Relaxed point defects in BaSiCuAgSe4 (I-4)

Each is one defect in a periodic cell, named by the atoms that it adds and removes. Nearby atoms may have rearranged, and its site needn't be the most stable one. Unless it was free, the lattice is the bulk crystal's, which may come from another functional.

Se in place of one Ag atom (Ag5Ba6Cu6Se25Si6, charge +1), relaxed in r2SCAN:
48
Lattice="-6.8655 0 8.5085 -6.8655 0 -8.5085 -3.4328 -10.2983 -4.2543" pbc="T T T"
Se -9.147 -8.867 -9.846
Si -10.281 -10.281 -8.471
Ba -6.948 -6.839 -8.532
Se -11.71 -9.165 -7.072
Se -8.859 -4.538 -6.987
Se -10.235 -6.854 -6.388
Cu -6.781 -3.304 -6.261
Se -7.984 -8.29 -5.676
Se -12.611 -5.441 -5.702
Se -5.65 -5.42 -5.609
Se -8.134 -1.413 -5.446
Si -13.734 -6.9 -4.322
Si -6.863 -6.83 -4.29
Ba -10.277 -10.254 -4.225
Ba -10.371 -3.514 -4.18
Se -5.466 -8.091 -3.002
Se -12.311 -8.022 -2.956
Se -8.247 -5.664 -2.921
Se -5.4 -1.193 -2.925
Ag -13.745 -10.208 -2.172
Cu -3.469 -6.865 -2.167
Ag -13.731 -3.497 -2.177
Ag -6.829 -3.432 -2.157
Cu -3.311 -0.103 -2.237
Cu -10.288 -6.841 -2.102
Cu -10.372 -0.122 -2.024
Se -9.085 -8.868 -1.295
Se -11.532 -4.867 -1.265
Se -4.608 -4.869 -1.3
Se -2.173 -2.086 -1.259
Se -9.06 -2.037 -1.282
Ba -6.834 -6.893 -0.029
Si -3.438 -3.457 0.048
Si -10.305 -3.437 0.012
Ba -0.016 -0.024 -0.002
Se -11.717 -9.081 1.306
Se -8.891 -4.666 1.305
Se -11.669 -2.181 1.347
Se -4.852 -2.244 1.353
Cu -6.965 -3.342 2.01
Ag -10.293 -6.883 2.152
Ag -3.459 -0.012 2.157
Se -8.075 -8.339 2.897
Se -8.119 -1.371 2.908
Ba -10.281 -3.436 4.25
Si -6.882 -0.001 4.234
Se -8.289 -5.695 5.506
Se -5.506 -1.247 5.558

Se in place of one Ba atom (Ag6Ba5Cu6Se25Si6, charge -2), relaxed in r2SCAN:
48
Lattice="-6.8655 0 8.5085 -6.8655 0 -8.5085 -3.4328 -10.2983 -4.2543" pbc="T T T"
Se -9.196 -8.724 -9.69
Si -10.319 -10.238 -8.427
Se -9.141 -4.799 -7.235
Se -11.757 -9.119 -7.023
Cu -7.318 -3.432 -6.512
Ag -10.391 -6.976 -6.383
Cu -6.795 -10.146 -6.323
Cu -13.923 -10.278 -6.189
Se -8.038 -8.18 -5.572
Se -12.591 -5.405 -5.552
Se -5.736 -5.207 -5.638
Se -8.169 -1.404 -5.291
Si -6.751 -6.782 -4.304
Ba -10.269 -10.27 -4.205
Si -13.732 -6.811 -4.189
Ba -10.282 -3.537 -4.236
Ag -14.814 -9.862 -3.328
Se -5.236 -8.071 -3.242
Se -12.28 -8.021 -2.911
Se -8.163 -5.664 -2.902
Se -5.352 -1.097 -2.938
Se -15.095 -5.584 -2.815
Ag -6.855 -3.288 -2.26
Ag -6.612 -10.173 -2.199
Cu -10.172 -6.941 -2.226
Cu -3.553 -6.786 -2.063
Ag -13.437 -3.547 -2.099
Se -8.982 -8.895 -1.386
Se -4.746 -4.76 -1.372
Se -9.036 -2.01 -1.346
Se -11.277 -4.949 -1.241
Se -2.303 -1.92 -1.241
Si -10.235 -10.284 -0.038
Ba -6.798 -6.92 -0.016
Ba -13.693 -6.82 0.022
Si -10.106 -3.465 0.02
Si -3.539 -3.386 -0.003
Se -13.619 -2.08 0.12
Se -11.618 -9.051 1.287
Se -8.743 -4.672 1.373
Se -4.827 -2.161 1.395
Se -11.375 -2.134 1.397
Ag -10.412 -6.784 2.038
Cu -6.812 -3.282 2.32
Se -8.094 -1.328 2.924
Se -8.168 -8.236 3.082
Ba -10.208 -3.396 4.316
Se -5.321 -1.223 5.369

Se in place of one Ba atom (Ag6Ba5Cu6Se25Si6, charge -1, atomic moments summing to 0.8 μB), loosely relaxed in r2SCAN:
48
Lattice="-6.8655 0 8.5085 -6.8655 0 -8.5085 -3.4328 -10.2983 -4.2543" pbc="T T T"
Se -9.178 -8.711 -9.722
Si -10.284 -10.225 -8.455
Se -6.837 -2.041 -8.41
Se -9.1 -4.776 -7.233
Se -11.747 -9.145 -7.06
Cu -7.263 -3.396 -6.499
Ag -10.399 -6.978 -6.385
Cu -6.805 -10.132 -6.329
Cu -13.915 -10.285 -6.146
Se -8.065 -8.172 -5.573
Se -12.543 -5.411 -5.572
Se -5.746 -5.215 -5.623
Se -8.14 -1.395 -5.347
Si -6.777 -6.785 -4.292
Ba -10.275 -10.284 -4.209
Si -13.699 -6.814 -4.199
Ba -10.279 -3.518 -4.213
Ag -14.826 -9.853 -3.348
Se -5.245 -8.059 -3.234
Se -5.336 -1.099 -2.966
Se -12.272 -8.025 -2.902
Se -8.174 -5.665 -2.88
Se -15.051 -5.57 -2.828
Ag -6.629 -10.161 -2.201
Cu -10.176 -6.944 -2.225
Ag -6.846 -3.281 -2.235
Cu -3.521 -6.771 -2.093
Ag -13.418 -3.512 -2.103
Se -8.984 -8.919 -1.359
Se -4.732 -4.766 -1.373
Se -9.035 -2.006 -1.337
Se -11.304 -4.949 -1.236
Se -2.311 -1.907 -1.231
Ba -13.679 -6.869 0.012
Ba -6.798 -6.933 -0.015
Si -10.145 -3.446 0.013
Si -3.54 -3.395 0.005
Se -11.617 -9.066 1.307
Se -8.79 -4.666 1.371
Se -4.826 -2.194 1.421
Se -11.416 -2.117 1.403
Ag -10.405 -6.797 2.052
Cu -6.845 -3.331 2.295
Se -8.094 -1.358 2.928
Se -8.147 -8.231 3.072
Si -6.82 -0.009 4.23
Ba -10.215 -3.397 4.297
Se -5.34 -1.225 5.439

Se in place of one Ba atom (Ag6Ba5Cu6Se25Si6, charge -3, atomic moments summing to 0.7 μB), relaxed in r2SCAN:
48
Lattice="-6.8655 0 8.5085 -6.8655 0 -8.5085 -3.4328 -10.2983 -4.2543" pbc="T T T"
Se -9.215 -8.754 -9.754
Si -10.352 -10.238 -8.466
Se -9.075 -4.732 -7.302
Se -11.718 -9.096 -7.007
Ag -10.401 -6.871 -6.552
Cu -7.207 -3.361 -6.541
Cu -6.831 -10.049 -6.348
Cu -13.849 -10.251 -6.173
Se -5.723 -5.202 -5.654
Se -8.086 -8.143 -5.584
Se -12.578 -5.437 -5.507
Se -8.228 -1.391 -5.312
Si -6.751 -6.771 -4.328
Ba -10.276 -10.297 -4.199
Ba -10.263 -3.578 -4.22
Si -13.675 -6.857 -4.121
Ag -15.731 -10.118 -3.644
Se -5.248 -8.089 -3.281
Se -5.363 -1.081 -3.018
Se -12.202 -8.024 -2.856
Se -8.13 -5.655 -2.888
Se -15.035 -5.608 -2.765
Ag -6.802 -3.25 -2.292
Ag -6.673 -10.193 -2.229
Cu -10.161 -6.851 -2.175
Ag -13.455 -3.518 -2.052
Cu -3.597 -6.818 -2.011
Se -8.976 -8.873 -1.398
Se -2.51 -1.891 -1.356
Se -4.78 -4.816 -1.349
Se -9.008 -2.033 -1.342
Se -11.272 -4.905 -1.149
Si -10.152 -10.29 -0.004
Ba -6.779 -6.976 -0.014
Ba -13.659 -6.865 0.019
Si -3.58 -3.369 -0.045
Si -10.079 -3.406 0.136
Se -13.628 -2.026 0.08
Se -11.541 -9.057 1.337
Se -8.676 -4.737 1.346
Se -4.874 -2.219 1.417
Se -10.997 -2.047 1.635
Ag -10.351 -6.779 2.001
Cu -6.885 -3.337 2.366
Se -8.04 -1.324 3.006
Se -8.117 -8.255 3.135
Ba -10.162 -3.468 4.355
Se -5.2 -1.195 5.372

Se in place of one Cu atom (Ag6Ba6Cu5Se25Si6, charge +1), loosely relaxed in r2SCAN:
48
Lattice="-6.8655 0 8.5085 -6.8655 0 -8.5085 -3.4328 -10.2983 -4.2543" pbc="T T T"
Se -8.889 -9.105 -9.959
Ba -6.83 -6.865 -8.451
Se -8.929 -4.664 -7.296
Se -11.675 -9.031 -7.227
Cu -6.858 -10.253 -6.412
Cu -13.702 -10.205 -6.367
Ag -10.272 -6.838 -6.38
Cu -6.966 -3.488 -6.376
Se -8.084 -8.258 -5.566
Se -8.103 -1.406 -5.611
Se -5.668 -5.455 -5.477
Se -12.481 -5.438 -5.525
Si -13.671 -6.882 -4.25
Si -6.915 -0.005 -4.278
Ba -10.212 -10.266 -4.234
Si -6.924 -6.861 -4.202
Ba -10.272 -3.436 -4.237
Ba -3.465 -3.409 -4.245
Se -5.418 -1.101 -3.01
Se -12.326 -8.124 -2.896
Se -8.311 -5.651 -2.886
Se -5.712 -8.27 -2.819
Se -14.962 -5.586 -2.835
Se -3.217 -7.244 -2.442
Cu -10.325 -6.854 -2.192
Ag -13.654 -3.257 -1.952
Ag -6.956 -3.227 -1.888
Se -4.834 -4.644 -1.416
Se -9.109 -8.841 -1.289
Se -11.523 -4.829 -1.318
Se -2.244 -1.997 -1.332
Se -9.125 -1.934 -1.22
Si -3.505 -3.416 -0.063
Si -10.27 -10.285 0.01
Ba -6.878 -6.799 0.017
Si -10.333 -3.438 0.024
Se -11.699 -9.094 1.329
Se -11.785 -2.265 1.321
Se -4.873 -2.267 1.34
Se -8.921 -4.637 1.351
Ag -10.031 -0.259 1.78
Ag -10.339 -6.856 2.106
Cu -6.875 -3.498 2.113
Ag -3.607 -0.163 2.28
Se -8.055 -8.23 2.933
Se -7.994 -1.487 3.001
Ba -10.329 -10.264 4.195
Se -5.374 -1.144 5.576

Se in place of one Si atom (Ag6Ba6Cu6Se25Si5, charge +2), relaxed in r2SCAN:
48
Lattice="-6.8655 0 8.5085 -6.8655 0 -8.5085 -3.4328 -10.2983 -4.2543" pbc="T T T"
Se -9.089 -8.758 -10.038
Se -10.305 -10.274 -8.493
Se -8.881 -4.644 -7.199
Se -11.926 -9.138 -6.937
Cu -6.908 -3.495 -6.471
Cu -6.714 -10.297 -6.322
Ag -10.385 -6.916 -6.109
Se -8.072 -1.529 -5.717
Se -8.108 -8.255 -5.585
Se -12.537 -5.386 -5.558
Se -5.666 -5.431 -5.588
Si -13.69 -6.87 -4.284
Si -6.896 -6.833 -4.277
Ba -10.295 -3.448 -4.212
Se -5.456 -8.076 -3.01
Se -12.297 -8.058 -2.947
Se -8.249 -5.635 -2.906
Se -5.248 -1.188 -2.737
Ag -13.745 -10.261 -2.285
Cu -3.437 -6.804 -2.27
Cu -10.251 -6.875 -2.174
Ag -13.693 -3.514 -2.127
Ag -6.829 -3.401 -1.993
Cu -10.459 -0.049 -2.046
Se -2.221 -2.071 -1.37
Se -9.072 -8.887 -1.287
Se -11.499 -4.897 -1.293
Se -4.643 -4.882 -1.302
Se -9.091 -2.02 -1.299
Si -10.299 -10.296 0.003
Ba -13.724 -6.887 0.005
Ba -6.858 -6.874 -0.024
Si -10.299 -3.459 -0.005
Si -3.443 -3.447 -0.009
Ba -6.849 -0.025 0.088
Se -8.855 -4.64 1.307
Se -11.7 -2.236 1.313
Se -4.809 -2.245 1.347
Se -11.665 -9.051 1.354
Ag -3.418 -0.004 1.993
Ag -10.305 -6.812 2.062
Cu -6.895 -3.352 2.097
Se -8.051 -8.267 2.881
Se -8.11 -1.388 2.965
Ba -10.307 -3.453 4.219
Se -8.276 -5.692 5.55
Se -5.5 -1.278 5.579
Ba -6.865 -0.024 8.451

Se in place of one Si atom (Ag6Ba6Cu6Se25Si5, charge +1, atomic moments summing to 0.8 μB), relaxed in r2SCAN:
48
Lattice="-6.8655 0 8.5085 -6.8655 0 -8.5085 -3.4328 -10.2983 -4.2543" pbc="T T T"
Se -9.035 -8.765 -10.073
Se -10.306 -10.284 -8.52
Se -8.907 -4.703 -7.207
Se -11.888 -9.096 -6.935
Cu -6.933 -3.506 -6.503
Ag -10.376 -6.917 -6.149
Se -8.123 -1.535 -5.767
Se -8.083 -8.272 -5.573
Se -12.537 -5.39 -5.561
Se -5.672 -5.426 -5.581
Si -13.711 -6.851 -4.28
Si -6.88 -6.846 -4.269
Ba -10.288 -3.449 -4.228
Se -12.297 -8.054 -2.967
Se -5.438 -8.067 -2.987
Se -8.257 -5.649 -2.915
Se -5.29 -1.238 -2.705
Ag -13.713 -10.282 -2.281
Ag -6.871 -10.292 -2.253
Cu -10.262 -6.875 -2.175
Cu -3.406 -6.798 -2.248
Ag -13.673 -3.487 -2.119
Cu -3.305 -0.036 -2.068
Ag -6.845 -3.429 -2.005
Cu -10.443 -0.001 -2.025
Se -9.076 -8.878 -1.293
Se -11.49 -4.89 -1.295
Se -4.639 -4.88 -1.304
Se -2.178 -2.077 -1.323
Se -9.1 -2.012 -1.303
Si -10.3 -10.295 -0.002
Ba -13.732 -6.891 -0.012
Ba -6.865 -6.878 -0.001
Si -10.296 -3.451 -0.002
Si -3.433 -3.457 -0.004
Ba -6.855 -0.024 0.072
Se -8.854 -4.635 1.301
Se -4.819 -2.252 1.338
Se -11.709 -2.243 1.316
Se -11.677 -9.075 1.353
Ag -10.324 -6.804 2.1
Cu -6.893 -3.362 2.092
Se -8.104 -8.238 2.917
Se -8.102 -1.402 2.963
Ba -10.303 -3.433 4.237
Se -8.261 -5.634 5.54
Se -5.479 -1.245 5.573
Ba -6.858 -0.018 8.468

Ag in place of one Se atom (Ag7Ba6Cu6Se23Si6, charge +1), loosely relaxed in r2SCAN:
48
Lattice="-6.8655 0 8.5085 -6.8655 0 -8.5085 -3.4328 -10.2983 -4.2543" pbc="T T T"
Se -9.102 -8.756 -9.806
Ba -6.859 -0.004 -8.461
Si -10.19 -10.158 -8.404
Se -8.894 -4.638 -7.155
Se -11.606 -9.005 -7.021
Ag -10.295 -6.784 -6.505
Cu -13.788 -10.288 -6.317
Cu -6.829 -3.384 -6.233
Ag -8.078 -8.691 -5.925
Se -5.73 -5.484 -5.609
Se -12.569 -5.378 -5.569
Se -7.95 -1.387 -5.354
Si -7.038 -7.024 -4.473
Si -13.786 -6.824 -4.306
Ba -10.294 -3.39 -4.261
Ba -3.568 -3.435 -4.242
Se -8.404 -5.789 -3.098
Se -5.532 -8.097 -3.047
Se -12.385 -8.03 -2.957
Se -5.275 -0.89 -2.696
Cu -2.985 -0.317 -2.408
Cu -3.546 -6.852 -2.258
Ag -13.802 -10.261 -2.161
Cu -10.33 -6.955 -2.179
Ag -13.616 -3.554 -2.194
Ag -7.118 -3.75 -1.832
Se -11.428 -4.837 -1.354
Se -9.106 -8.91 -1.296
Se -4.727 -4.819 -1.333
Se -2.055 -2.202 -1.304
Se -9.063 -1.975 -1.329
Ba -13.68 -6.738 -0.094
Si -10.314 -10.282 0.047
Ba -6.877 -6.956 -0.016
Si -3.454 -3.458 0.004
Si -10.277 -3.402 -0.014
Ba -6.966 -0.028 0.176
Se -8.815 -4.59 1.257
Se -11.694 -2.225 1.328
Se -4.795 -2.181 1.339
Se -11.676 -8.984 1.354
Ag -3.342 -0.019 1.986
Cu -6.891 -3.325 2.214
Ag -10.25 -6.678 2.281
Se -8.103 -8.268 2.902
Se -8.158 -1.403 3.051
Se -8.367 -5.652 5.513
Se -5.473 -1.201 5.607

Ag in place of one Se atom (Ag7Ba6Cu6Se23Si6, charge -1), loosely relaxed in r2SCAN:
48
Lattice="-6.8655 0 8.5085 -6.8655 0 -8.5085 -3.4328 -10.2983 -4.2543" pbc="T T T"
Se -9.054 -8.868 -9.844
Ba -6.968 -6.767 -8.521
Si -10.206 -10.239 -8.449
Se -11.817 -9.129 -7.249
Se -8.908 -4.553 -7.161
Cu -6.757 -3.586 -6.493
Ag -10.327 -6.937 -6.062
Ag -8.228 -8.527 -5.87
Se -5.653 -5.585 -5.557
Se -12.585 -5.386 -5.636
Se -7.838 -1.543 -5.434
Si -6.871 -7.211 -4.33
Si -13.798 -6.805 -4.332
Ba -10.264 -3.521 -4.272
Ba -3.467 -10.259 -4.206
Ba -10.457 -10.223 -4.221
Ba -3.632 -3.395 -4.242
Se -8.225 -5.791 -3.043
Se -12.427 -7.987 -2.932
Cu -10.281 -0.233 -2.897
Se -5.358 -8.082 -2.763
Se -5.342 -0.943 -2.695
Cu -10.277 -6.915 -2.511
Cu -3.145 -0.151 -2.37
Cu -3.485 -6.69 -2.317
Ag -13.627 -3.545 -2.036
Ag -7.02 -3.619 -1.749
Se -9.146 -8.899 -1.371
Se -2.096 -2.076 -1.356
Se -9.092 -2.028 -1.413
Ag -6.658 -10.214 -1.299
Se -11.45 -4.921 -1.344
Se -4.688 -4.728 -1.256
Si -10.292 -3.435 -0.07
Si -10.369 -10.262 -0.032
Ba -6.92 -6.862 -0.028
Si -3.425 -3.319 0.039
Se -11.73 -2.252 1.231
Se -11.718 -8.983 1.294
Se -8.849 -4.534 1.3
Se -4.789 -2.064 1.362
Cu -6.812 -3.295 1.908
Ag -10.337 -0.005 2.39
Ag -10.204 -6.717 2.519
Se -8.101 -8.252 2.881
Se -8.169 -1.411 2.97
Se -8.351 -5.579 5.498
Se -5.568 -1.23 5.563

Ag in place of one Se atom (Ag7Ba6Cu6Se23Si6, charge -3), relaxed in r2SCAN:
48
Lattice="-6.8655 0 8.5085 -6.8655 0 -8.5085 -3.4328 -10.2983 -4.2543" pbc="T T T"
Se -9.131 -8.854 -9.685
Ba -6.872 -6.825 -8.37
Se -11.892 -9.159 -7.255
Se -8.832 -4.703 -7.016
Cu -6.835 -3.376 -6.417
Ag -10.644 -7.244 -5.682
Se -12.701 -5.467 -5.588
Se -5.349 -5.195 -5.644
Se -8.084 -1.443 -5.581
Ag -8.226 -8.357 -5.362
Si -6.683 -6.71 -4.514
Ba -3.606 -10.258 -4.211
Si -13.834 -6.917 -4.239
Ba -10.328 -3.599 -4.24
Si -6.95 -0.029 -4.235
Ba -3.374 -3.332 -4.135
Ag -7.194 -9.933 -3.329
Cu -9.672 -7.378 -3.334
Se -5.277 -7.842 -2.988
Se -8.019 -5.509 -2.962
Se -12.46 -8.104 -2.879
Se -5.455 -1.145 -2.882
Ag -13.88 -10.236 -2.276
Ag -6.762 -3.331 -2.3
Cu -10.45 -0.046 -2.275
Cu -3.363 -6.778 -2.048
Ag -13.621 -3.511 -1.943
Cu -3.415 -0.167 -1.582
Se -9.205 -2.033 -1.462
Se -9.121 -8.913 -1.44
Se -11.494 -4.92 -1.325
Se -4.594 -4.864 -1.153
Se -2.126 -2.221 -1.23
Ba -6.917 -6.893 -0.118
Si -10.34 -3.423 -0.082
Si -10.374 -10.238 -0.047
Ba -7.02 -0.188 0.009
Si -3.381 -3.524 0.182
Se -8.864 -4.58 1.217
Se -11.712 -2.138 1.22
Se -11.858 -9.171 1.371
Se -4.803 -2.291 1.467
Cu -6.915 -3.354 1.974
Ag -10.352 -6.97 2.161
Se -8.175 -8.312 2.914
Se -8.144 -1.385 2.918
Se -5.557 -1.222 5.499
Se -8.297 -5.648 5.601

Ag in place of one Se atom (Ag7Ba6Cu6Se23Si6, charge -2, atomic moments summing to 0.6 μB), loosely relaxed in r2SCAN:
48
Lattice="-6.8655 0 8.5085 -6.8655 0 -8.5085 -3.4328 -10.2983 -4.2543" pbc="T T T"
Se -9.096 -8.854 -9.67
Ba -6.843 -6.803 -8.391
Se -11.88 -9.139 -7.269
Se -8.841 -4.685 -7.035
Cu -6.812 -3.387 -6.416
Ag -10.711 -7.253 -5.66
Se -5.367 -5.245 -5.655
Se -12.701 -5.427 -5.595
Se -8.029 -1.449 -5.559
Ag -8.302 -8.355 -5.365
Si -6.677 -6.772 -4.537
Ba -10.333 -3.553 -4.258
Ba -3.502 -10.278 -4.204
Si -13.824 -6.874 -4.236
Si -6.919 -0.021 -4.213
Ba -3.414 -3.357 -4.139
Ag -7.201 -9.974 -3.329
Cu -9.743 -7.402 -3.276
Se -5.332 -7.94 -2.995
Se -8.044 -5.564 -3.043
Se -12.421 -8.06 -2.888
Se -5.452 -1.13 -2.815
Ag -6.78 -3.378 -2.256
Cu -10.42 -0.03 -2.277
Ag -13.847 -10.212 -2.243
Cu -3.385 -6.854 -2.072
Ag -13.635 -3.49 -1.939
Cu -3.406 -0.141 -1.729
Se -9.189 -2.05 -1.488
Se -9.141 -8.931 -1.407
Se -11.501 -4.905 -1.342
Se -4.599 -4.88 -1.201
Se -2.144 -2.174 -1.226
Ba -6.931 -6.895 -0.124
Si -10.329 -3.429 -0.095
Si -10.381 -10.246 -0.011
Ba -7.117 -0.206 0.038
Si -3.39 -3.525 0.145
Se -8.847 -4.568 1.21
Se -11.663 -2.151 1.251
Se -11.832 -9.131 1.393
Se -4.806 -2.242 1.41
Cu -6.922 -3.307 2.017
Ag -10.286 -6.934 2.169
Se -8.134 -8.296 2.924
Se -8.167 -1.387 2.972
Se -5.544 -1.206 5.525
Se -8.319 -5.647 5.608

Ag in place of one Se atom (Ag7Ba6Cu6Se23Si6, charge -4, atomic moments summing to 0.5 μB), loosely relaxed in r2SCAN:
48
Lattice="-6.8655 0 8.5085 -6.8655 0 -8.5085 -3.4328 -10.2983 -4.2543" pbc="T T T"
Se -9.124 -8.876 -9.716
Ba -6.916 -6.839 -8.381
Se -11.916 -9.201 -7.261
Se -8.854 -4.679 -6.989
Cu -6.845 -3.377 -6.395
Ag -10.606 -7.225 -5.747
Se -12.677 -5.467 -5.619
Se -5.374 -5.204 -5.628
Se -8.111 -1.456 -5.568
Ag -8.176 -8.335 -5.48
Si -6.713 -6.724 -4.46
Si -13.828 -6.912 -4.275
Ba -3.644 -10.28 -4.229
Ba -10.34 -3.58 -4.199
Ba -3.376 -3.317 -4.167
Si -6.95 -0.037 -4.248
Ag -7.2 -9.85 -3.36
Cu -9.513 -7.373 -3.44
Se -5.245 -7.821 -2.973
Se -12.477 -8.104 -2.911
Se -7.994 -5.446 -2.914
Se -5.44 -1.136 -2.891
Ag -13.838 -10.26 -2.253
Ag -6.739 -3.285 -2.317
Cu -10.492 -0.08 -2.256
Cu -3.304 -6.769 -2.073
Ag -13.591 -3.539 -1.874
Cu -3.428 -0.194 -1.589
Se -9.075 -8.876 -1.54
Se -9.197 -2.025 -1.408
Se -11.47 -4.956 -1.284
Se -2.13 -2.249 -1.244
Se -4.589 -4.895 -1.139
Ba -6.942 -6.909 -0.136
Si -10.338 -3.433 -0.052
Si -10.351 -10.173 -0.007
Ba -6.977 -0.151 0.023
Si -3.399 -3.522 0.181
Se -11.724 -2.149 1.235
Se -8.887 -4.592 1.272
Se -11.981 -9.186 1.407
Se -4.813 -2.306 1.482
Cu -6.941 -3.336 2.008
Ag -10.446 -7.048 2.173
Se -8.188 -8.303 2.884
Se -8.137 -1.362 2.951
Se -5.589 -1.275 5.549
Se -8.276 -5.625 5.563

Ag in place of one Ba atom (Ag7Ba5Cu6Se24Si6, charge -1), relaxed in r2SCAN:
48
Lattice="-6.8655 0 8.5085 -6.8655 0 -8.5085 -3.4328 -10.2983 -4.2543" pbc="T T T"
Se -9.132 -8.886 -9.762
Ba -6.911 -6.837 -8.493
Se -11.763 -9.126 -7.163
Se -8.976 -4.671 -7.201
Ag -10.336 -6.913 -6.458
Cu -13.843 -10.288 -6.376
Cu -6.85 -10.287 -6.354
Cu -6.988 -3.464 -6.362
Se -8.089 -8.272 -5.565
Se -12.619 -5.467 -5.643
Se -5.698 -5.401 -5.534
Se -8.107 -1.503 -5.463
Si -13.812 -6.843 -4.275
Ba -10.377 -3.49 -4.282
Si -6.847 -6.893 -4.234
Ba -3.434 -3.428 -4.194
Si -6.903 -0.044 -4.234
Se -5.377 -8.141 -3.047
Se -12.334 -8.025 -3.01
Se -8.279 -5.664 -2.929
Se -15.158 -5.643 -2.892
Se -5.463 -1.207 -2.891
Cu -3.453 -6.874 -2.159
Ag -6.923 -3.411 -2.198
Cu -10.345 -6.829 -2.138
Ag -13.731 -3.238 -1.99
Ag -13.664 -10.133 -1.787
Se -9.148 -8.861 -1.419
Se -4.676 -4.855 -1.33
Se -11.579 -4.831 -1.342
Se -9.162 -2.007 -1.305
Se -2.188 -1.928 -1.193
Si -10.333 -10.264 -0.077
Ba -6.89 -6.938 -0.083
Si -10.366 -3.442 -0.005
Si -3.462 -3.41 -0.045
Ba -6.902 -0.003 -0.014
Ag -11.939 -0.033 0.168
Se -11.766 -9.104 1.231
Se -8.951 -4.685 1.285
Se -11.81 -2.292 1.349
Se -4.879 -2.233 1.31
Ag -3.19 -0.129 1.737
Ag -10.466 -6.899 2.071
Cu -6.938 -3.445 2.07
Se -8.228 -8.252 2.946
Se -8.125 -1.423 2.893
Se -5.448 -1.193 5.404

Ba in place of one Se atom (Ag6Ba7Cu6Se23Si6, charge +2), loosely relaxed in r2SCAN:
48
Lattice="-6.8655 0 8.5085 -6.8655 0 -8.5085 -3.4328 -10.2983 -4.2543" pbc="T T T"
Se -8.942 -8.954 -9.727
Ag -10.326 -6.865 -8.804
Ba -6.822 -0.081 -8.45
Se -11.71 -9.125 -7.295
Se -8.828 -4.74 -7.182
Cu -13.705 -10.278 -6.471
Cu -6.766 -3.545 -6.307
Se -5.622 -5.549 -5.501
Se -12.585 -5.306 -5.509
Se -7.918 -1.535 -5.473
Ba -10.029 -7.132 -5.426
Si -6.951 -7.157 -4.441
Si -13.708 -6.828 -4.249
Ba -3.469 -3.482 -4.181
Si -6.746 -0.094 -4.186
Ba -10.266 -3.32 -4.116
Se -12.186 -8.042 -3.013
Se -8.23 -5.701 -3.008
Se -5.452 -8.126 -2.922
Cu -3.348 -7.067 -2.935
Se -15.131 -5.73 -2.854
Se -5.379 -1.14 -2.676
Cu -3.178 -0.341 -2.416
Ag -6.994 -3.433 -2.052
Cu -10.198 -6.81 -2.044
Ag -13.613 -3.445 -1.918
Se -9.141 -8.911 -1.28
Se -11.431 -4.804 -1.291
Se -2.103 -2.164 -1.253
Se -9.097 -1.948 -1.257
Se -4.744 -4.762 -1.239
Ba -13.469 -6.858 0.02
Ba -7.026 -6.854 -0.003
Si -10.321 -10.268 0.118
Si -3.408 -3.463 0.076
Si -10.26 -3.397 0.075
Ba -6.864 -0.327 0.262
Se -8.832 -4.584 1.362
Se -11.669 -2.234 1.405
Se -11.723 -9.1 1.489
Se -4.696 -2.239 1.507
Ag -3.261 -0.049 2.132
Cu -6.901 -3.318 2.196
Ag -10.192 -0.03 2.223
Ag -10.187 -6.787 2.716
Se -8.019 -8.286 2.97
Se -8.104 -1.436 3.12
Se -5.436 -1.163 5.644

Ba in place of one Se atom (Ag6Ba7Cu6Se23Si6, charge -2), loosely relaxed in r2SCAN:
48
Lattice="-6.8655 0 8.5085 -6.8655 0 -8.5085 -3.4328 -10.2983 -4.2543" pbc="T T T"
Se -8.984 -8.988 -9.62
Se -11.733 -9.123 -7.13
Se -8.742 -4.691 -7.118
Cu -13.855 -10.279 -6.52
Ba -8.638 -7.976 -6.4
Cu -6.793 -3.528 -6.29
Se -5.772 -5.711 -5.669
Se -7.985 -1.507 -5.554
Ag -10.985 -6.939 -4.575
Si -13.977 -6.918 -4.391
Ba -3.698 -10.279 -4.273
Ba -10.212 -3.545 -4.324
Ba -3.753 -3.496 -4.241
Si -6.917 -0.106 -4.157
Ag -7.227 -9.48 -3.823
Si -6.839 -6.801 -3.83
Cu -8.976 -7.404 -3.28
Se -12.825 -8.325 -3.002
Se -5.179 -7.915 -2.656
Se -5.412 -1.08 -2.706
Se -7.803 -5.077 -2.615
Ag -13.526 -3.475 -2.151
Cu -3.106 -6.933 -1.981
Cu -3.173 -0.213 -1.745
Se -11.332 -4.838 -1.6
Se -9.034 -8.979 -1.376
Se -2.084 -2.329 -1.4
Ag -6.57 -3.129 -1.298
Se -9.201 -1.893 -1.337
Se -4.471 -5.03 -1.133
Ba -13.485 -6.594 -0.415
Si -10.416 -10.279 -0.1
Si -10.373 -3.398 -0.14
Ba -6.934 -6.894 0.012
Si -3.343 -3.55 0.081
Ba -7.033 -0.035 0.229
Se -11.903 -2.295 1.136
Se -11.919 -9.122 1.22
Se -9.007 -4.576 1.261
Se -4.801 -2.317 1.346
Cu -6.94 -3.352 1.626
Ag -10.407 -6.906 2.152
Ag -10.457 -0.329 2.155
Se -8.3 -8.324 2.787
Se -5.938 -5.406 2.847
Se -8.182 -1.533 2.954
Se -8.375 -5.585 5.429
Se -5.54 -1.184 5.459
